Relaxed structures: Im-3m Cr(100) on Ima2 Ba2In2O5(100)

4 cells of Cr(100) on 1 of Ba2In2O5(100), with [001] along [001]; the film is strained by +3.5% and +1.0% in the plane and −2.5% along its normal. The learned potential PET-MAD placed the film on the substrate, for up to three pairs of terminations. DFT then relaxed up to 6 Å on each side of the interface, with the rest of the substrate held and the rest of the film rigid, and the same atoms of each slab alone.

The interface (Ba12Cr32In12O30), relaxed in r2SCAN+rVV10:
86
Lattice="5.9602 0 0 0 6.109 0 0 0 50.4" pbc="T T F"
O 3.003 3.656 6.51
In 2.968 5.389 7.211
O 2.931 0.383 8.798
O 5.783 2.768 9.28
Ba 3.046 2.927 9.489
Ba 5.94 0.22 9.609
O 1.511 4.612 11.249
In 5.941 3.1 11.328
O 4.454 4.67 11.293
O 1.485 1.521 11.522
In 2.954 0.003 11.557
O 4.424 1.51 11.575
Ba 2.98 3.143 13.246
Ba 0 6.021 13.246
O 5.802 3.382 13.711
O 2.821 5.782 13.711
In 3.132 0.379 15.601
O 5.184 0.802 15.601
O 2.204 2.253 15.601
In 0.152 2.676 15.601
O 5.802 3.382 17.492
O 2.821 5.782 17.492
Ba 2.98 3.143 17.956
Ba 0 6.021 17.956
O 4.464 1.501 19.64
O 1.484 1.553 19.64
In 2.951 0 19.774
In 5.931 3.055 19.774
O 1.484 4.556 19.908
O 4.464 4.608 19.908
Ba 0 0.088 21.592
Ba 2.98 2.966 21.592
O 2.821 0.327 22.056
O 5.802 2.727 22.056
In 0.152 3.433 23.947
O 2.204 3.856 23.947
O 5.184 5.307 23.947
In 3.132 5.73 23.947
O 2.821 0.327 25.837
O 5.802 2.727 25.837
Ba 0 0.088 26.302
Ba 2.98 2.966 26.302
O 1.479 4.585 28.018
O 4.429 4.592 27.993
In 2.954 0.008 28.052
In 5.937 3.039 28.213
O 1.504 1.537 28.272
O 4.46 1.477 28.255
Ba 2.999 3.174 29.932
Ba 5.943 5.96 29.956
O 5.841 3.349 30.329
O 2.939 5.83 30.385
In 2.994 0.498 32.21
O 2.983 3.504 33.836
Cr 1.533 1.962 34.12
Cr 4.439 1.963 34.118
Cr 1.502 4.946 34.154
Cr 4.465 4.948 34.15
Cr 0.003 0.409 35.632
Cr 2.983 0.39 35.671
Cr 0.004 3.45 35.681
Cr 2.985 3.461 35.781
Cr 1.491 1.93 37.149
Cr 4.477 1.93 37.148
Cr 1.49 4.983 37.157
Cr 4.479 4.983 37.157
Cr 0.004 0.404 38.625
Cr 2.984 0.405 38.633
Cr 0.004 3.456 38.635
Cr 2.984 3.455 38.64
Cr 1.494 1.931 40.119
Cr 4.474 1.931 40.119
Cr 1.494 4.985 40.119
Cr 4.474 4.985 40.119
Cr 0.004 0.403 41.558
Cr 2.984 0.403 41.558
Cr 0.004 3.458 41.558
Cr 2.984 3.458 41.558
Cr 1.494 1.931 42.997
Cr 4.474 1.931 42.997
Cr 1.494 4.985 42.997
Cr 4.474 4.985 42.997
Cr 0.004 0.403 44.435
Cr 2.984 0.403 44.435
Cr 0.004 3.458 44.435
Cr 2.984 3.458 44.435

The strained slab of Im-3m Cr(100) alone (Cr32), relaxed in r2SCAN+rVV10:
32
Lattice="5.9602 0 0 0 6.109 0 0 0 24" pbc="T T F"
Cr 1.468 1.844 6.853
Cr 4.449 1.844 6.853
Cr 1.468 4.898 6.853
Cr 4.449 4.898 6.853
Cr 2.959 0.317 8.296
Cr 5.939 0.317 8.296
Cr 2.959 3.371 8.296
Cr 5.939 3.371 8.296
Cr 1.469 1.844 9.782
Cr 4.449 1.844 9.782
Cr 1.469 4.898 9.782
Cr 4.449 4.898 9.782
Cr 2.959 0.317 11.246
Cr 5.939 0.317 11.246
Cr 2.959 3.371 11.246
Cr 5.939 3.371 11.246
Cr 1.469 1.844 12.719
Cr 4.449 1.844 12.719
Cr 1.469 4.898 12.719
Cr 4.449 4.898 12.719
Cr 2.959 0.317 14.158
Cr 5.939 0.317 14.158
Cr 2.959 3.371 14.158
Cr 5.939 3.371 14.158
Cr 1.469 1.844 15.597
Cr 4.449 1.844 15.597
Cr 1.469 4.898 15.597
Cr 4.449 4.898 15.597
Cr 2.959 0.317 17.036
Cr 5.939 0.317 17.036
Cr 2.959 3.371 17.036
Cr 5.939 3.371 17.036
